Relaxed structures: R-3m HgIn(11-20) on Fm-3m TiN(100)

2 cells of HgIn(11-20) on 6 of TiN(100), with [2-201] along [011]; the film is strained by −0.1% and −2.1% in the plane and +1.9% along its normal. The learned potential PET-MAD placed the film on the substrate, for up to three pairs of terminations. DFT then relaxed up to 6 Å on each side of the interface, with the rest of the substrate held and the rest of the film rigid, and the same atoms of each slab alone.

The interface (14 Hg, 14 In, 36 N and 36 Ti atoms), relaxed in r2SCAN+rVV10:
100
Lattice="-5.9858 0 0 -2.9929 -8.9787 0 0 0 38.4" pbc="T T F"
N -5.984 -5.986 7.034
N -2.991 -5.986 7.034
N -5.984 -2.993 7.034
N -2.991 -2.993 7.034
N -5.984 0 7.034
N -2.991 0 7.034
Ti -7.482 -7.485 7.217
Ti -4.489 -7.485 7.217
Ti -7.482 -4.492 7.217
Ti -4.489 -4.492 7.217
Ti -4.489 -1.499 7.217
Ti -1.496 -1.499 7.217
N -7.482 -7.484 9.198
N -4.49 -7.484 9.198
Ti -5.988 -5.988 9.218
Ti -2.995 -5.988 9.218
N -4.49 -4.491 9.198
N -1.497 -4.491 9.198
Ti -5.988 -2.995 9.218
Ti -2.995 -2.995 9.218
N -4.49 -1.498 9.198
N -1.497 -1.498 9.198
Ti -2.995 -0.002 9.218
Ti -0.002 -0.002 9.218
Ti -7.485 -7.482 11.298
Ti -4.492 -7.482 11.298
N -5.986 -5.987 11.327
N -2.993 -5.987 11.327
Ti -4.492 -4.49 11.298
Ti -1.499 -4.49 11.298
N -5.986 -2.994 11.327
N -2.993 -2.994 11.327
Ti -4.492 -1.497 11.298
Ti -1.499 -1.497 11.298
N -2.993 -0.001 11.327
N -0.001 -0.001 11.327
N -7.483 -7.482 13.402
N -4.49 -7.483 13.402
Ti -5.989 -5.986 13.44
Ti -2.995 -5.986 13.441
N -4.491 -4.491 13.402
N -1.499 -4.49 13.404
Ti -5.987 -2.994 13.439
Ti -2.994 -2.993 13.438
N -4.49 -1.496 13.401
N -1.497 -1.496 13.403
Ti -5.985 0 13.438
Ti -2.992 0.001 13.439
Ti -7.481 -7.485 15.515
Ti -4.491 -7.481 15.516
Ti -4.493 -4.489 15.516
Ti -1.497 -4.488 15.522
Ti -4.489 -1.498 15.515
Ti -1.497 -1.497 15.519
N -5.987 -5.987 15.555
N -2.993 -5.987 15.56
N -5.988 -2.993 15.555
N -2.993 -2.993 15.557
N -2.993 -0.001 15.557
N -0.001 0 15.552
Ti -8.975 -8.975 17.575
Ti -5.981 -8.974 17.582
N -7.482 -7.482 17.641
N -4.488 -7.482 17.64
Ti -5.989 -5.992 17.58
Ti -2.995 -5.992 17.577
N -7.484 -4.499 17.64
N -4.489 -4.499 17.621
Ti -5.988 -2.99 17.579
Ti -3.001 -2.991 17.582
N -4.489 -1.488 17.619
N -1.495 -1.491 17.634
Hg -4.588 -3.021 20.31
In -1.571 -3.103 20.416
Hg -3.073 -0.128 20.613
In -3.056 -8.848 20.662
In -5.846 -6.11 20.726
Hg -2.844 -5.896 20.689
Hg -4.365 -1.589 23.076
In -1.342 -1.364 23.062
In -4.859 -4.514 23.189
Hg -1.871 -4.273 23.28
Hg -3.1 -7.401 23.528
In -6.121 -7.564 23.62
Hg -6.381 -5.273 25.814
In -3.388 -5.273 25.814
In -4.884 -0.784 25.814
Hg -1.891 -0.784 25.814
In -5.645 -7.523 27.614
Hg -2.654 -7.521 27.615
Hg -4.15 -3.032 27.615
In -1.156 -3.034 27.614
In -3.39 -5.273 29.424
In -4.887 -0.784 29.424
Hg -6.384 -5.278 29.46
Hg -1.895 -0.788 29.46
In -5.632 -7.519 31.216
In -1.142 -3.029 31.216
Hg -2.639 -7.517 31.379
Hg -4.136 -3.028 31.379

The strained slab of R-3m HgIn(11-20) alone (14 Hg and 14 In atoms), relaxed in r2SCAN+rVV10:
28
Lattice="-5.9858 0 0 -2.9929 -8.9787 0 0 0 25.6" pbc="T T F"
Hg -5.629 -2.78 7.225
Hg -5.959 -8.665 7.328
In -2.634 -2.7 7.34
In -2.98 -8.617 7.687
Hg -2.572 -5.68 7.781
In -5.549 -5.768 7.978
Hg -3.653 -1.237 10.05
In -0.673 -1.291 10.183
Hg -1.92 -4.062 10.318
In -4.896 -4 10.414
Hg -3.089 -7.233 10.591
In -6.082 -7.321 10.686
Hg -6.41 -5.262 12.855
In -3.417 -5.262 12.855
In -4.913 -0.772 12.855
Hg -1.92 -0.772 12.855
In -5.674 -7.512 14.655
Hg -2.683 -7.51 14.656
Hg -4.179 -3.02 14.656
In -1.185 -3.023 14.655
Hg -6.413 -5.266 16.501
In -3.419 -5.262 16.465
In -4.916 -0.773 16.465
Hg -1.924 -0.777 16.501
In -5.661 -7.507 18.257
In -1.171 -3.018 18.257
Hg -2.668 -7.506 18.42
Hg -4.165 -3.017 18.42
